Relaxed structures: Pm-3m SrTl(111) on Fm-3m Cu(111)

3 cells of SrTl(111) on 16 of Cu(111), with [11-2] along [10-1]; the film is strained by +2.2% and +2.2% in the plane and −0.6% along its normal. The learned potential PET-MAD placed the film on the substrate, for up to three pairs of terminations. DFT then relaxed up to 6 Å on each side of the interface, with the rest of the substrate held and the rest of the film rigid, and the same atoms of each slab alone.

The interface (96 Cu, 15 Sr and 15 Tl atoms), relaxed in r2SCAN+rVV10:
126
Lattice="10.0957 0 0 -5.0479 8.7432 0 0 0 35.84" pbc="T T F"
Cu 1.262 0.724 6.714
Cu 3.787 0.724 6.714
Cu 6.31 0.724 6.714
Cu 8.834 0.724 6.714
Cu 0.001 2.909 6.714
Cu 2.524 2.909 6.714
Cu 5.048 2.909 6.714
Cu 7.572 2.909 6.714
Cu -1.261 5.095 6.714
Cu 1.262 5.095 6.714
Cu 3.786 5.095 6.714
Cu 6.31 5.095 6.714
Cu -2.523 7.281 6.714
Cu 0.001 7.281 6.714
Cu 2.525 7.281 6.714
Cu 5.048 7.281 6.714
Cu 0 1.452 8.741
Cu 2.524 1.452 8.741
Cu 5.048 1.452 8.741
Cu 7.572 1.452 8.741
Cu -1.262 3.638 8.741
Cu 1.262 3.638 8.741
Cu 3.786 3.638 8.741
Cu 6.31 3.638 8.741
Cu -2.524 5.824 8.741
Cu 0 5.824 8.741
Cu 2.524 5.824 8.741
Cu 5.048 5.824 8.741
Cu -3.786 8.009 8.741
Cu -1.262 8.009 8.741
Cu 1.262 8.009 8.741
Cu 3.786 8.009 8.741
Cu 0.005 0.002 10.774
Cu 2.529 0.002 10.774
Cu 5.053 0.002 10.774
Cu 7.577 0.002 10.774
Cu -1.257 2.188 10.774
Cu 1.267 2.188 10.774
Cu 3.791 2.188 10.774
Cu 6.315 2.188 10.774
Cu -2.519 4.374 10.774
Cu 0.005 4.374 10.774
Cu 2.529 4.374 10.774
Cu 5.053 4.374 10.774
Cu -3.781 6.559 10.774
Cu -1.257 6.559 10.774
Cu 1.267 6.559 10.774
Cu 3.791 6.559 10.774
Cu 1.258 0.727 12.829
Cu 3.789 0.736 12.805
Cu 6.329 0.727 12.802
Cu 8.85 0.725 12.824
Cu 0.006 2.915 12.839
Cu 2.528 2.919 12.825
Cu 5.06 2.919 12.815
Cu 7.584 2.923 12.831
Cu -1.259 5.095 12.825
Cu 1.277 5.094 12.829
Cu 3.797 5.107 12.832
Cu 6.31 5.103 12.834
Cu -2.52 7.289 12.817
Cu 0.008 7.277 12.804
Cu 2.536 7.282 12.818
Cu 5.058 7.278 12.83
Cu 5.084 1.437 14.82
Cu 7.614 1.464 14.848
Cu -1.234 8.02 14.828
Cu 1.271 8 14.829
Cu 2.522 1.446 14.857
Cu 0.019 1.455 14.916
Cu -1.224 3.637 14.915
Cu 1.289 3.625 14.916
Cu 3.824 3.646 14.86
Cu 6.332 3.64 14.888
Cu -2.522 5.825 14.865
Cu 0.034 5.796 14.852
Cu 2.56 5.82 14.899
Cu 5.071 5.815 14.945
Cu -3.767 7.993 14.892
Cu 3.821 7.986 14.864
Cu 3.836 2.148 16.803
Cu -1.219 6.56 16.802
Cu 2.536 8.723 16.801
Cu 6.317 2.111 16.858
Cu 2.603 4.302 16.922
Cu -2.465 4.415 16.922
Cu 1.26 6.596 16.877
Cu -2.425 8.724 16.882
Cu 0.035 8.728 16.926
Cu 5.016 8.716 16.917
Cu 1.301 2.147 17.015
Cu -1.252 2.178 17.009
Cu 5.104 4.335 17.018
Cu 0.051 4.376 17.011
Cu 3.797 6.534 17.027
Cu -3.743 6.564 17.021
Tl 1.367 0.005 19.175
Tl 6.892 3.151 19.166
Tl 1.865 5.52 19.175
Sr 3.59 2.529 19.722
Tl 0.008 2.903 19.66
Tl 5.066 5.821 19.656
Sr -1.451 6.202 19.727
Sr 2.945 8.718 19.719
Tl 5.077 0.027 21.461
Sr 1.561 0.005 22.41
Sr 6.826 3.062 22.407
Sr 1.76 5.716 22.41
Tl 8.304 0.002 23.377
Tl 3.435 2.815 23.378
Tl -1.6 5.958 23.403
Sr 5.071 0.027 24.686
Sr 0.023 2.941 24.686
Sr 5.071 5.855 24.686
Tl 1.707 0.028 25.823
Tl 6.754 2.943 25.823
Tl 1.707 5.857 25.823
Sr 8.441 0.031 26.98
Sr 3.393 2.946 26.98
Sr -1.655 5.86 26.98
Tl 5.08 0.038 28.198
Tl 0.032 2.953 28.198
Tl 5.08 5.867 28.198
Sr 1.709 0.034 29.214
Sr 6.757 2.948 29.214
Sr 1.709 5.862 29.214

The strained slab of Pm-3m SrTl(111) alone (15 Sr and 15 Tl atoms), relaxed in r2SCAN+rVV10:
30
Lattice="10.0957 0 0 -5.0479 8.7432 0 0 0 24" pbc="T T F"
Tl 1.69 0.001 6.988
Tl 6.738 2.916 6.988
Tl 1.69 5.83 6.988
Sr 3.37 2.913 7.775
Sr -1.678 5.827 7.775
Sr 3.37 8.742 7.775
Tl 5.055 0.004 8.706
Tl 0.007 2.918 8.706
Tl 5.055 5.833 8.706
Sr 6.73 2.91 10.274
Sr 1.682 5.825 10.274
Sr -3.365 8.739 10.274
Tl 3.354 2.892 11.333
Tl -1.694 5.807 11.333
Tl 3.354 8.721 11.333
Sr -0.006 2.9 12.493
Sr 5.042 5.815 12.493
Sr -0.006 8.729 12.493
Tl 6.725 2.902 13.63
Tl 1.677 5.817 13.63
Tl -3.371 8.731 13.63
Sr 3.363 2.905 14.787
Sr -1.685 5.82 14.787
Sr 3.363 8.734 14.787
Tl 0.003 2.912 16.005
Tl 5.051 5.827 16.005
Tl 0.003 8.741 16.005
Sr 6.727 2.908 17.02
Sr 1.679 5.822 17.02
Sr -3.368 8.736 17.02

The interface (96 Cu, 15 Sr and 15 Tl atoms), relaxed in r2SCAN+rVV10:
126
Lattice="10.0957 0 0 -5.0479 8.7432 0 0 0 35.84" pbc="T T F"
Cu 1.262 0.724 6.823
Cu 3.787 0.724 6.823
Cu 6.31 0.724 6.823
Cu 8.834 0.724 6.823
Cu 0.001 2.909 6.823
Cu 2.524 2.909 6.823
Cu 5.048 2.909 6.823
Cu 7.572 2.909 6.823
Cu -1.261 5.095 6.823
Cu 1.262 5.095 6.823
Cu 3.786 5.095 6.823
Cu 6.31 5.095 6.823
Cu -2.523 7.281 6.823
Cu 0.001 7.281 6.823
Cu 2.525 7.281 6.823
Cu 5.048 7.281 6.823
Cu 0 1.452 8.851
Cu 2.524 1.452 8.851
Cu 5.048 1.452 8.851
Cu 7.572 1.452 8.851
Cu -1.262 3.638 8.851
Cu 1.262 3.638 8.851
Cu 3.786 3.638 8.851
Cu 6.31 3.638 8.851
Cu -2.524 5.824 8.851
Cu 0 5.824 8.851
Cu 2.524 5.824 8.851
Cu 5.048 5.824 8.851
Cu -3.786 8.009 8.851
Cu -1.262 8.009 8.851
Cu 1.262 8.009 8.851
Cu 3.786 8.009 8.851
Cu 0.005 0.002 10.884
Cu 2.529 0.002 10.884
Cu 5.053 0.002 10.884
Cu 7.577 0.002 10.884
Cu -1.257 2.188 10.884
Cu 1.267 2.188 10.884
Cu 3.791 2.188 10.884
Cu 6.315 2.188 10.884
Cu -2.519 4.374 10.884
Cu 0.005 4.374 10.884
Cu 2.529 4.374 10.884
Cu 5.053 4.374 10.884
Cu -3.781 6.559 10.884
Cu -1.257 6.559 10.884
Cu 1.267 6.559 10.884
Cu 3.791 6.559 10.884
Cu 1.268 0.747 12.941
Cu 3.799 0.731 12.931
Cu 6.327 0.734 12.933
Cu 0.012 2.905 12.934
Cu 2.549 2.909 12.935
Cu 5.058 2.925 12.939
Cu 7.569 2.902 12.943
Cu -1.235 5.089 12.908
Cu 1.278 5.095 12.931
Cu 3.784 5.092 12.939
Cu 6.315 5.095 12.926
Cu -2.525 7.279 12.911
Cu 0.017 7.299 12.913
Cu 2.552 7.278 12.94
Cu 5.054 7.288 12.935
Cu 8.843 0.726 12.97
Cu -1.274 3.59 14.949
Cu -2.45 5.777 14.924
Cu 0.038 5.879 14.934
Cu -1.289 7.981 14.934
Cu 2.572 1.445 15.024
Cu 5.075 1.493 14.965
Cu 1.333 3.602 14.962
Cu 3.818 3.638 15.05
Cu 6.326 3.648 15.023
Cu 2.535 5.8 15.027
Cu 5.032 5.794 14.961
Cu 1.344 7.993 14.951
Cu -3.772 8.062 14.951
Cu 7.596 1.431 15.053
Cu 0.014 1.461 15.052
Cu 3.834 8.001 15.052
Cu 0.018 4.378 16.767
Cu -3.723 6.535 16.764
Cu 0.02 8.71 16.774
Cu 1.302 2.174 17.08
Cu 3.805 2.171 17.149
Cu 6.337 2.173 17.079
Cu -2.46 4.399 17.081
Cu 2.566 4.366 17.146
Cu -1.228 6.541 17.116
Cu 1.242 6.547 17.096
Cu 3.827 6.526 17.08
Cu -2.462 8.68 17.093
Cu 2.568 8.707 17.146
Cu -1.251 2.175 17.163
Cu 5.098 4.338 17.159
Cu -5.001 8.741 17.151
Sr 5.346 0.426 19.4
Sr 0.302 3.958 19.398
Sr 5.893 6.549 19.396
Tl 2.002 0.984 19.528
Tl 7.057 3.361 19.535
Tl 2.462 6.565 19.523
Sr 8.902 0.742 20.957
Sr 3.851 3.663 20.955
Sr -1.184 6.591 21.434
Tl 5.567 0.801 22.589
Tl 0.521 3.666 22.593
Tl 5.523 6.604 22.592
Sr 2.161 0.797 23.348
Sr 7.212 3.655 23.35
Sr 2.217 6.594 23.351
Tl 8.917 0.783 24.716
Tl 3.869 3.697 24.716
Tl -1.179 6.612 24.716
Sr 5.552 0.781 25.838
Sr 0.504 3.695 25.838
Sr 5.552 6.61 25.838
Tl 2.2 0.786 27.372
Tl 7.248 3.7 27.372
Tl 2.2 6.615 27.372
Sr 8.928 0.784 28.301
Sr 3.88 3.698 28.301
Sr -1.168 6.613 28.301
Tl 5.566 0.791 29.106
Tl 0.518 3.705 29.106
Tl 5.566 6.62 29.106

The strained slab of Pm-3m SrTl(111) alone (15 Sr and 15 Tl atoms), relaxed in r2SCAN+rVV10:
30
Lattice="10.0957 0 0 -5.0479 8.7432 0 0 0 24" pbc="T T F"
Sr 5.532 0.746 6.967
Sr 0.484 3.66 6.967
Sr 5.531 6.574 6.967
Tl 2.171 0.746 8.003
Tl 7.219 3.661 8.003
Tl 2.171 6.575 8.003
Sr 8.898 0.744 9.209
Sr 3.85 3.658 9.209
Sr -1.197 6.573 9.209
Tl 5.536 0.743 10.35
Tl 0.488 3.657 10.35
Tl 5.536 6.572 10.35
Sr 2.169 0.742 11.548
Sr 7.217 3.657 11.548
Sr 2.169 6.571 11.548
Tl 8.901 0.744 12.643
Tl 3.853 3.658 12.643
Tl -1.195 6.573 12.643
Sr 5.536 0.742 13.765
Sr 0.488 3.656 13.765
Sr 5.536 6.571 13.765
Tl 2.184 0.747 15.299
Tl 7.232 3.661 15.299
Tl 2.184 6.576 15.299
Sr 8.911 0.745 16.228
Sr 3.863 3.659 16.228
Sr -1.184 6.574 16.228
Tl 5.55 0.752 17.033
Tl 0.502 3.667 17.033
Tl 5.55 6.581 17.033
